Relaxed crystal structures

Na4SiO4 (P-1), relaxed in PBE:
{"group": "P-1", "cell": {"a": 5.632, "b": 5.642, "c": 8.62, "alpha": 84.49, "beta": 69.95, "gamma": 67.64}, "sites": [["Si", "2i", 0.0963, 0.7245, 0.2469], ["O", "2i", 0.2969, 0.5437, 0.3523], ["O", "2i", 0.8373, 0.9633, 0.3715], ["O", "2i", 0.2634, 0.8495, 0.0863], ["O", "2i", -0.0402, 0.5427, 0.1939], ["Na", "2i", 0.456, 0.2656, 0.5639], ["Na", "2i", 0.7205, 0.7572, 0.016], ["Na", "2i", 0.0585, 0.2372, 0.3928], ["Na", "2i", 0.2747, 0.7328, 0.8291]]}

Na4TiO4 (P-1), relaxed in PBE:
{"group": "P-1", "cell": {"a": 5.802, "b": 8.433, "c": 5.837, "alpha": 103.3, "beta": 102.72, "gamma": 106.31}, "sites": [["Ti", "2i", 0.2003, 0.193, 0.1675], ["O", "2i", 0.8504, 0.0579, 0.1081], ["O", "2i", 0.4288, 0.2981, 0.019], ["O", "2i", 0.1632, 0.4094, 0.3213], ["O", "2i", 0.3849, 0.1519, 0.429], ["Na", "2i", 0.5232, 0.0794, 0.7967], ["Na", "2i", 0.4486, 0.4203, 0.7101], ["Na", "2i", 0.2293, 0.689, 0.6447], ["Na", "1b", 0, 0, 0.5], ["Na", "1c", 0, 0.5, 0]]}

Na4WO5 (C2/m), relaxed in PBE:
{"group": "C2/m", "cell": {"a": 5.758, "b": 16.061, "c": 6.599, "beta": 125.33}, "sites": [["W", "4g", 0, 0.104, 0], ["O", "4i", 0.0004, 0, 0.1974], ["O", "8j", 0.0038, 0.1791, 0.2208], ["O", "8j", 0.4063, 0.0996, 0.2031], ["Na", "4g", 0, 0.3026, 0], ["Na", "4h", 0, 0.0927, 0.5], ["Na", "4h", 0, 0.2988, 0.5], ["Na", "2b", 0, 0.5, 0], ["Na", "2d", 0, 0.5, 0.5]]}

Na8Ta2O9 (P-1), relaxed in PBE:
{"group": "P-1", "cell": {"a": 6.003, "b": 5.995, "c": 9.016, "alpha": 68.48, "beta": 68.24, "gamma": 82.22}, "sites": [["Ta", "2i", 0.0071, 0.0091, 0.2118], ["O", "1a", 0, 0, 0], ["O", "2i", 0.3126, 0.8504, 0.2184], ["O", "2i", 0.7031, 0.1697, 0.2924], ["O", "2i", 0.1677, 0.3179, 0.1348], ["O", "2i", 0.8471, 0.7068, 0.3722], ["Na", "2i", 0.44, 0.8047, 0.9357], ["Na", "2i", 0.1816, 0.4402, 0.8372], ["Na", "2i", 0.4513, 0.8276, 0.4324], ["Na", "2i", 0.1855, 0.4528, 0.3453]]}

Na4WO5 (P4/n), relaxed in PBE:
{"group": "P4/n", "origin": 2, "cell": {"a": 7.196, "c": 5.125}, "sites": [["W", "2c", 0.25, 0.25, 0.3155], ["O", "2c", 0.25, 0.25, 0.6699], ["O", "8g", 0.3287, 0.4968, 0.2362], ["Na", "8g", 0.6559, 0.4474, 0.2289]]}

Na3NbO4 (P2/c), relaxed in PBE:
{"group": "P2/c", "cell": {"a": 5.827, "b": 6.636, "c": 5.498, "beta": 109.4}, "sites": [["Nb", "2e", 0, 0.1424, 0.25], ["Na", "2e", 0, 0.6235, 0.25], ["Na", "2f", 0.5, 0.8791, 0.25], ["Na", "2f", 0.5, 0.378, 0.25], ["O", "4g", 0.1971, 0.1001, 0.0124], ["O", "4g", 0.2229, 0.3335, 0.4569]]}
